Relaxed surfaces of ThCu4Sc (F-43m)

Miller indices refer to the conventional cell with roughly a = 7.3 Å. A slab's termination, or an adsorbate's site, needn't be the most stable one. Unless it was free, the lattice is the bulk crystal's, which may come from another functional.

A (100) slab (32 Cu, 8 Sc and 8 Th atoms), relaxed in r2SCAN:
48
Lattice="7.3225 0 0 0 7.3225 0 0 0 30.2649" pbc="T T F"
Sc 5.492 1.831 8.249
Cu 2.903 1.093 8.97
Cu 0.759 2.568 8.97
Cu 6.23 4.42 8.97
Cu 4.754 6.564 8.97
Th 3.347 3.976 9.245
Th 0.315 7.008 9.245
Cu 0.85 4.512 10.642
Cu 2.811 6.472 10.642
Cu 4.623 0.962 10.709
Cu 6.361 2.699 10.709
Sc 1.831 1.831 11.402
Sc 5.492 5.492 11.402
Cu 2.786 4.537 12.303
Cu 0.875 6.447 12.303
Cu 6.444 0.879 12.395
Cu 4.54 2.783 12.395
Th 0.043 3.704 13.402
Th 3.619 7.28 13.402
Cu 0.91 0.903 14.178
Cu 2.751 2.758 14.178
Cu 4.564 4.572 14.178
Cu 6.42 6.412 14.178
Sc 5.492 1.831 15.073
Sc 1.831 5.492 15.191
Cu 2.758 0.91 16.087
Cu 0.903 2.751 16.087
Cu 6.412 4.564 16.087
Cu 4.572 6.42 16.087
Th 7.28 0.043 16.863
Th 3.704 3.619 16.863
Cu 0.879 4.54 17.87
Cu 2.783 6.444 17.87
Cu 4.537 0.875 17.962
Cu 6.447 2.786 17.962
Sc 1.831 1.831 18.863
Sc 5.492 5.492 18.863
Cu 6.472 0.85 19.623
Cu 4.512 2.811 19.623
Cu 2.699 4.623 19.556
Cu 0.962 6.361 19.556
Th 3.976 0.315 21.02
Th 7.008 3.347 21.02
Cu 1.093 0.759 21.295
Cu 2.568 2.903 21.295
Cu 4.42 4.754 21.295
Cu 6.564 6.23 21.295
Sc 1.831 5.492 22.016

A (100) slab (16 Cu, 4 Sc and 4 Th atoms), relaxed in r2SCAN with the first 9 atoms held:
24
Lattice="5.1778 0 0 0 5.1778 0 0 0 29.3369" pbc="T T F"
Cu 1.276 0 12.399
Cu 3.901 0 12.399
Th 2.589 2.589 13.302
Cu 0 1.276 14.204
Cu 0 3.901 14.204
Sc 2.589 0 15.132
Cu 1.312 2.589 16.061
Cu 3.865 2.589 16.061
Th 0 0 16.963
Sc 2.589 0 7.918
Cu 1.335 2.589 8.827
Cu 3.842 2.589 8.827
Th 0 0 9.615
Cu 2.589 1.282 10.566
Cu 2.589 3.896 10.566
Sc 0 2.589 11.451
Cu 2.589 1.358 17.904
Cu 2.589 3.82 17.904
Sc 0 2.589 18.827
Cu 1.34 0 19.632
Cu 3.838 0 19.632
Th 2.589 2.589 20.849
Cu 0 1.291 21.212
Cu 0 3.887 21.212

A (311) slab (40 Cu, 10 Sc and 10 Th atoms), relaxed in r2SCAN with the first 18 atoms held:
60
Lattice="8.9682 0 0 2.9894 9.9147 0 0 0 26.659" pbc="T T F"
Sc 5.979 0.901 11.402
Sc 7.473 5.859 11.402
Cu 1.516 2.247 12.226
Cu 3.01 7.204 12.226
Th 5.979 3.605 13.057
Th 7.473 8.563 13.057
Cu 3.726 1.58 13.314
Cu 8.21 1.562 13.345
Cu 8.968 4.075 13.345
Cu 5.221 6.538 13.314
Cu 9.705 6.519 13.345
Cu 10.463 9.032 13.345
Sc 2.989 4.507 13.609
Sc 4.484 9.464 13.609
Cu 6 0.895 14.433
Cu 7.494 5.852 14.433
Th 1.495 2.253 15.265
Th 2.989 7.211 15.265
Cu 10.321 4.997 8.112
Th 4.448 1.373 8.622
Th 5.956 6.314 8.627
Sc 1.246 2.255 8.887
Cu 3.615 4.322 8.927
Sc 2.776 7.348 8.873
Cu 5.163 9.259 9.024
Cu 8.145 4.288 9.114
Cu 8.906 6.791 9.11
Cu 7.352 1.822 9.18
Cu 9.611 9.293 9.176
Cu 5.919 3.643 9.999
Cu 7.438 8.555 10.029
Th 1.581 4.935 10.858
Th 3.062 9.89 10.863
Cu 3.036 0.51 11.102
Cu 3.744 2.876 11.092
Cu 4.52 5.454 11.092
Cu 5.235 7.81 11.103
Cu 8.251 2.924 11.185
Cu 9.749 7.874 11.186
Cu 3.734 0.247 15.534
Cu 8.133 0.253 15.483
Cu 9.631 5.205 15.479
Cu 5.959 7.645 15.534
Cu 4.494 2.686 15.598
Cu 5.245 5.194 15.598
Sc 7.409 3.18 15.922
Sc 8.962 8.107 15.861
Cu 3.029 4.482 16.721
Cu 4.484 9.474 16.682
Cu 10.484 6.324 17.536
Cu 11.204 8.752 17.536
Th 5.869 0.798 17.618
Cu 8.958 1.345 17.587
Cu 9.717 3.847 17.589
Th 7.456 6.004 17.628
Cu 6.641 8.81 17.575
Cu 5.262 3.824 17.676
Sc 2.82 1.894 18.043
Sc 4.319 6.755 18.034
Cu 7.531 3.137 18.484

A (111) slab (16 Cu, 4 Sc and 4 Th atoms), relaxed in r2SCAN with the first 12 atoms held:
24
Lattice="5.1778 0 0 -2.5889 4.4841 0 0 0 30.9378" pbc="T T F"
Cu 2.589 0.021 12.038
Cu 1.312 2.232 12.038
Cu 3.865 2.232 12.038
Sc 0 0 13.616
Cu 2.589 1.495 14.122
Th 0 2.989 14.673
Cu 1.276 0.737 16.265
Cu 3.901 0.737 16.265
Cu 2.589 3.01 16.265
Sc 0 2.989 17.843
Cu 0 0 18.35
Th 2.589 1.495 18.9
Cu 0 1.479 7.943
Cu -1.308 3.745 7.943
Cu 1.308 3.745 7.943
Sc 2.589 1.495 9.042
Cu 0 2.989 9.941
Th 0 0 10.476
Cu 0 1.499 20.494
Cu -1.291 3.735 20.494
Cu 1.291 3.735 20.494
Sc 2.589 1.495 22.016
Cu 0 2.989 22.53
Th 0 0 23.047

A (110) slab (20 Cu, 5 Sc and 5 Th atoms), relaxed in r2SCAN:
30
Lattice="5.1778 0 0 0 7.3225 0 0 0 28.5284" pbc="T T F"
Cu 0 2.774 8.12
Sc 2.589 2.12 8.803
Th 0 0.019 9.035
Cu 1.298 4.569 9.279
Cu 3.879 4.569 9.279
Cu 2.589 6.474 10.314
Cu 0 2.695 10.518
Cu 1.308 0.838 11.636
Cu 3.869 0.838 11.636
Sc 0 5.522 11.568
Th 2.589 3.584 11.739
Cu 2.589 6.381 12.939
Cu 0 2.721 13.026
Sc 2.589 1.763 14.264
Cu 1.273 4.548 14.264
Cu 3.905 4.548 14.264
Th 0 7.282 14.264
Cu 0 2.721 15.503
Cu 2.589 6.381 15.589
Th 2.589 3.584 16.79
Cu 1.308 0.838 16.893
Cu 3.869 0.838 16.893
Sc 0 5.522 16.96
Cu 0 2.695 18.01
Cu 2.589 6.474 18.215
Cu 1.298 4.569 19.249
Cu 3.879 4.569 19.249
Th 0 0.019 19.494
Sc 2.589 2.12 19.725
Cu 0 2.774 20.408

A (331) slab (28 Cu, 7 Sc and 7 Th atoms), relaxed in r2SCAN with the first 15 atoms held:
42
Lattice="5.1778 0 0 2.5889 11.2847 0 0 0 27.1546" pbc="T T F"
Cu 1.312 1.472 11.998
Cu 3.865 1.472 11.998
Cu 2.589 7.135 11.975
Sc 2.589 10.097 12.625
Cu 5.178 3.58 12.85
Th 5.178 8.315 13.045
Cu 2.589 0.008 13.655
Cu 3.901 5.63 13.678
Cu 6.454 5.63 13.678
Sc 2.589 2.97 14.305
Cu 2.589 7.738 14.53
Th 5.178 1.188 14.725
Cu 5.178 4.166 15.334
Cu 3.865 9.787 15.358
Cu 6.49 9.787 15.358
Cu 5.178 2.623 8.107
Th 5.178 7.383 8.075
Sc 2.589 1.963 8.638
Cu 1.272 4.653 8.745
Cu 3.905 4.653 8.745
Cu 5.178 10.234 8.885
Cu 2.589 6.652 9.49
Th 5.178 0.016 9.587
Cu 3.863 8.601 10.342
Cu 6.493 8.601 10.342
Cu 5.178 2.999 10.426
Sc 5.178 5.962 10.878
Cu 5.178 10.754 11.241
Th 2.589 4.099 11.322
Cu 2.589 0.597 16.124
Sc 5.178 7.218 16.091
Th 2.589 5.429 16.342
Cu 1.291 2.744 16.985
Cu 3.887 2.744 16.985
Cu 2.589 8.472 17.083
Cu 5.178 4.694 17.887
Sc 5.178 0.541 18.019
Th 5.178 9.573 18.1
Cu 2.589 1.211 18.454
Cu 3.871 6.718 18.499
Cu 6.484 6.718 18.499
Sc 2.589 3.922 19.078

A (211) slab (28 Cu, 7 Sc and 7 Th atoms), relaxed in r2SCAN with the first 18 atoms held:
42
Lattice="5.1778 0 0 0 12.6829 0 0 0 25.3251" pbc="T T F"
Cu 1.276 6.863 10.799
Cu 3.901 6.863 10.799
Th 0 0 11.536
Cu 0 4.778 11.536
Sc 0 9.512 11.536
Cu 2.589 11.09 11.515
Cu 1.312 2.635 12.294
Cu 3.865 2.635 12.294
Cu 2.589 0.551 13.031
Sc 2.589 5.285 13.031
Cu 0 6.863 13.01
Th 2.589 8.455 13.031
Cu 1.276 11.09 13.789
Cu 3.901 11.09 13.789
Sc 0 1.057 14.526
Cu 2.589 2.635 14.505
Th 0 4.228 14.526
Cu 0 9.006 14.526
Cu 1.305 2.559 8.015
Cu 3.873 2.559 8.015
Sc 0 5.141 8.242
Th 0 8.375 8.544
Cu 0 0.414 8.687
Cu 2.589 6.73 8.652
Cu 1.272 10.976 9.413
Cu 3.906 10.976 9.413
Sc 2.589 0.794 9.665
Cu 2.589 8.958 10.023
Cu 0 2.636 10.086
Th 2.589 4.207 10.053
Cu 1.27 6.855 15.272
Cu 3.907 6.855 15.272
Sc 2.589 9.39 15.962
Cu 0 11.023 16.025
Cu 2.589 4.792 16.09
Th 2.589 12.522 16.102
Cu 1.296 2.709 16.631
Cu 3.882 2.709 16.631
Cu 0 0.681 17.1
Cu 2.589 6.948 17.355
Sc 0 5.187 17.506
Th 0 8.447 17.463

A (311) slab (32 Cu, 8 Sc and 8 Th atoms), relaxed in RPBE with the first 22 atoms held:
48
Lattice="9.1469 0 0 3.049 10.1123 0 0 0 24.6272" pbc="T T F"
Th 0 0 10.909
Th 1.524 5.056 10.909
Cu 3.049 0.475 11.2
Cu 3.803 2.975 11.2
Cu 8.376 2.99 11.175
Cu 4.573 5.531 11.2
Cu 5.327 8.031 11.2
Cu 9.901 8.046 11.175
Sc 6.098 0.919 11.472
Sc 7.622 5.975 11.472
Cu 1.541 2.293 12.314
Cu 3.066 7.349 12.314
Th 6.098 3.677 13.161
Th 7.622 8.733 13.161
Cu 3.803 1.611 13.427
Cu 5.327 6.667 13.427
Cu 8.376 1.596 13.452
Cu 9.147 4.152 13.452
Cu 9.901 6.652 13.452
Cu 10.671 9.208 13.452
Sc 3.049 4.596 13.724
Sc 4.573 9.653 13.724
Cu 10.511 5.102 8.071
Th 4.451 1.418 8.708
Th 5.994 6.466 8.713
Sc 1.238 2.332 8.9
Sc 2.792 7.483 8.896
Cu 3.645 4.42 8.958
Cu 5.18 9.468 9.013
Cu 7.451 1.85 9.138
Cu 8.264 4.41 9.081
Cu 9.027 6.922 9.078
Cu 9.764 9.506 9.136
Cu 6.008 3.722 10.033
Cu 7.545 8.738 10.057
Cu 6.108 0.923 14.611
Cu 7.657 5.959 14.634
Cu 3.793 0.179 15.515
Th 1.42 2.243 15.456
Th 2.998 7.46 15.465
Cu 6.116 7.86 15.512
Cu 8.338 0.242 15.577
Cu 4.592 2.761 15.559
Cu 5.353 5.277 15.559
Cu 9.933 5.285 15.602
Sc 7.501 3.284 15.974
Sc 9.022 8.275 15.979
Cu 3.079 4.588 16.399

A (311) slab (32 Cu, 8 Sc and 8 Th atoms), relaxed in RPBE with the first 27 atoms held:
48
Lattice="9.1469 0 0 3.049 10.1123 0 0 0 24.6272" pbc="T T F"
Cu 10.511 5.102 6.821
Th 4.451 1.418 7.458
Th 5.994 6.466 7.463
Sc 2.792 7.483 7.646
Sc 1.238 2.332 7.65
Cu 3.645 4.42 7.708
Cu 8.264 4.41 7.831
Cu 9.027 6.922 7.828
Cu 5.18 9.468 7.763
Cu 7.451 1.85 7.888
Cu 9.764 9.506 7.886
Cu 6.008 3.722 8.783
Cu 7.545 8.738 8.807
Th 0 0 9.659
Th 1.524 5.056 9.659
Cu 8.376 2.99 9.925
Cu 9.901 8.046 9.925
Cu 3.049 0.475 9.95
Cu 3.803 2.975 9.95
Cu 4.573 5.531 9.95
Cu 5.327 8.031 9.95
Sc 6.098 0.919 10.222
Sc 7.622 5.975 10.222
Cu 1.541 2.293 11.064
Cu 3.066 7.349 11.064
Th 6.098 3.677 11.911
Th 7.622 8.733 11.911
Cu 3.726 1.638 12.145
Cu 5.259 6.684 12.144
Cu 8.362 1.627 12.163
Cu 9.141 4.131 12.227
Cu 9.904 6.678 12.227
Cu 10.638 9.189 12.165
Sc 4.557 9.645 12.524
Sc 3.002 4.622 12.596
Cu 6.081 0.937 13.337
Cu 7.633 5.961 13.372
Cu 3.781 0.191 14.246
Th 1.389 2.232 14.22
Th 2.974 7.488 14.242
Cu 6.097 7.854 14.248
Cu 8.304 0.251 14.284
Cu 4.559 2.767 14.299
Cu 5.322 5.292 14.301
Cu 9.909 5.294 14.381
Sc 7.471 3.303 14.722
Sc 8.985 8.268 14.728
Cu 3.06 4.592 15.219

A (311) slab with C added as an adsorbate (1 C, 32 Cu, 8 Sc and 8 Th atoms), relaxed in RPBE with the first 27 atoms held:
49
Lattice="9.1469 0 0 3.049 10.1123 0 0 0 24.6272" pbc="T T F"
Cu 3.079 4.588 6.979
Sc 7.501 3.284 7.403
Sc 9.022 8.275 7.398
Cu 8.338 0.242 7.801
Cu 4.592 2.761 7.818
Cu 5.353 5.277 7.818
Cu 9.933 5.285 7.775
Cu 3.793 0.179 7.862
Th 1.42 2.243 7.921
Th 2.998 7.46 7.913
Cu 6.116 7.86 7.865
Cu 7.657 5.959 8.743
Cu 6.108 0.923 8.766
Sc 3.049 4.596 9.653
Sc 4.573 9.653 9.653
Cu 8.376 1.596 9.925
Cu 9.147 4.152 9.925
Cu 9.901 6.652 9.925
Cu 10.671 9.208 9.925
Cu 3.803 1.611 9.95
Cu 5.327 6.667 9.95
Th 6.098 3.677 10.216
Th 7.622 8.733 10.216
Cu 1.541 2.293 11.064
Cu 3.066 7.349 11.064
Sc 6.098 0.919 11.905
Sc 7.622 5.975 11.905
Cu 8.386 2.967 12.109
Cu 9.939 8.029 12.139
Cu 3.142 0.572 12.198
Cu 3.826 2.976 12.229
Cu 4.586 5.532 12.173
Cu 5.375 8.001 12.206
Th 1.52 5.001 12.424
Th 3.191 9.993 12.622
Cu 6.051 3.771 13.306
Cu 7.609 8.804 13.274
Cu 7.586 1.847 14.177
Cu 8.29 4.366 14.241
Cu 8.951 6.917 14.244
C 4.443 8.238 14.176
Cu 9.771 9.529 14.212
Sc 1.431 2.367 14.431
Cu 3.618 4.411 14.428
Cu 5.525 9.867 14.518
Sc 2.586 7.374 14.561
Th 4.689 1.594 14.788
Th 5.917 6.577 14.787
Cu 10.428 5.038 15.308

A (311) slab with C added as an adsorbate (1 C, 32 Cu, 8 Sc and 8 Th atoms), relaxed in RPBE with the first 27 atoms held:
49
Lattice="9.1469 0 0 3.049 10.1123 0 0 0 24.6272" pbc="T T F"
Cu 10.511 5.102 6.821
Th 4.451 1.418 7.458
Th 5.994 6.466 7.463
Sc 2.792 7.483 7.646
Sc 1.238 2.332 7.65
Cu 3.645 4.42 7.708
Cu 8.264 4.41 7.831
Cu 9.027 6.922 7.828
Cu 5.18 9.468 7.763
Cu 7.451 1.85 7.888
Cu 9.764 9.506 7.886
Cu 6.008 3.722 8.783
Cu 7.545 8.738 8.807
Th 0 0 9.659
Th 1.524 5.056 9.659
Cu 8.376 2.99 9.925
Cu 9.901 8.046 9.925
Cu 3.049 0.475 9.95
Cu 3.803 2.975 9.95
Cu 4.573 5.531 9.95
Cu 5.327 8.031 9.95
Sc 6.098 0.919 10.222
Sc 7.622 5.975 10.222
Cu 1.541 2.293 11.064
Cu 3.066 7.349 11.064
Th 6.098 3.677 11.911
Th 7.622 8.733 11.911
Cu 8.338 1.522 12.029
Cu 9.124 4.205 12.128
Cu 5.253 6.703 12.115
Cu 10.605 9.17 12.112
Cu 3.739 1.651 12.152
Cu 9.871 6.686 12.205
Sc 4.554 9.688 12.537
Sc 2.941 4.577 12.599
Cu 7.546 6.048 13.324
Cu 6.018 1.03 13.391
C 7.762 2.34 13.839
Cu 3.721 0.225 14.246
Cu 5.121 5.393 14.248
Th 2.894 7.506 14.188
Cu 8.14 0.159 14.276
Th 0.989 2.303 14.285
Cu 4.354 2.83 14.317
Cu 6.014 7.9 14.265
Cu 9.783 5.394 14.387
Sc 8.896 8.225 14.763
Sc 7.234 3.898 15.099
Cu 2.887 4.638 15.242

A (311) slab with C added as an adsorbate (1 C, 32 Cu, 8 Sc and 8 Th atoms), relaxed in RPBE with the first 27 atoms held:
49
Lattice="9.1469 0 0 3.049 10.1123 0 0 0 24.6272" pbc="T T F"
Cu 10.511 5.102 6.821
Th 4.451 1.418 7.458
Th 5.994 6.466 7.463
Sc 2.792 7.483 7.646
Sc 1.238 2.332 7.65
Cu 3.645 4.42 7.708
Cu 8.264 4.41 7.831
Cu 9.027 6.922 7.828
Cu 5.18 9.468 7.763
Cu 7.451 1.85 7.888
Cu 9.764 9.506 7.886
Cu 6.008 3.722 8.783
Cu 7.545 8.738 8.807
Th 0 0 9.659
Th 1.524 5.056 9.659
Cu 8.376 2.99 9.925
Cu 9.901 8.046 9.925
Cu 3.049 0.475 9.95
Cu 3.803 2.975 9.95
Cu 4.573 5.531 9.95
Cu 5.327 8.031 9.95
Sc 6.098 0.919 10.222
Sc 7.622 5.975 10.222
Cu 1.541 2.293 11.064
Cu 3.066 7.349 11.064
Th 6.098 3.677 11.911
Th 7.622 8.733 11.911
Cu 9.764 6.633 12.01
Cu 3.777 1.594 12.138
Cu 8.377 1.598 12.187
Cu 9.203 4.083 12.235
Cu 5.311 6.706 12.246
Cu 10.659 9.141 12.167
Sc 4.47 9.467 12.498
Sc 2.908 5.283 12.956
Cu 6.095 0.929 13.328
Cu 7.719 5.824 13.344
Th 1.55 2.155 14.1
Cu 3.783 0.108 14.283
Cu 8.426 0.145 14.28
Cu 4.569 2.806 14.356
Cu 5.495 5.24 14.434
Cu 6.534 7.709 14.363
Cu 9.807 4.954 14.574
Sc 9.692 7.838 14.563
Sc 7.541 3.099 14.704
C 2.089 6.344 14.959
Th 3.815 7.757 15.306
Cu 3.159 4.628 15.41

A (311) slab (32 Cu, 8 Sc and 8 Th atoms), relaxed in RPBE with the first 27 atoms held:
48
Lattice="9.1469 0 0 3.049 10.1123 0 0 0 24.6272" pbc="T T F"
Cu 3.079 4.588 6.979
Sc 7.501 3.284 7.403
Sc 9.022 8.275 7.398
Cu 8.338 0.242 7.801
Cu 4.592 2.761 7.818
Cu 5.353 5.277 7.818
Cu 9.933 5.285 7.775
Cu 3.793 0.179 7.862
Th 1.42 2.243 7.921
Th 2.998 7.46 7.913
Cu 6.116 7.86 7.865
Cu 7.657 5.959 8.743
Cu 6.108 0.923 8.766
Sc 3.049 4.596 9.653
Sc 4.573 9.653 9.653
Cu 8.376 1.596 9.925
Cu 9.147 4.152 9.925
Cu 9.901 6.652 9.925
Cu 10.671 9.208 9.925
Cu 3.803 1.611 9.95
Cu 5.327 6.667 9.95
Th 6.098 3.677 10.216
Th 7.622 8.733 10.216
Cu 1.541 2.293 11.064
Cu 3.066 7.349 11.064
Sc 6.098 0.919 11.905
Sc 7.622 5.975 11.905
Cu 8.397 2.988 12.129
Cu 9.924 8.033 12.126
Cu 3.091 0.512 12.214
Cu 3.822 2.939 12.224
Cu 4.601 5.554 12.223
Cu 5.33 7.972 12.214
Th 3.118 10.092 12.434
Th 1.59 5.033 12.468
Cu 6.032 3.711 13.348
Cu 7.567 8.729 13.311
Cu 7.502 1.838 14.191
Cu 9.811 9.483 14.192
Cu 8.304 4.389 14.256
Cu 9.073 6.919 14.258
Cu 5.22 9.455 14.373
Sc 1.29 2.313 14.454
Cu 3.682 4.406 14.45
Sc 2.846 7.466 14.452
Th 4.502 1.397 14.705
Th 6.048 6.451 14.701
Cu 10.534 5.094 15.292
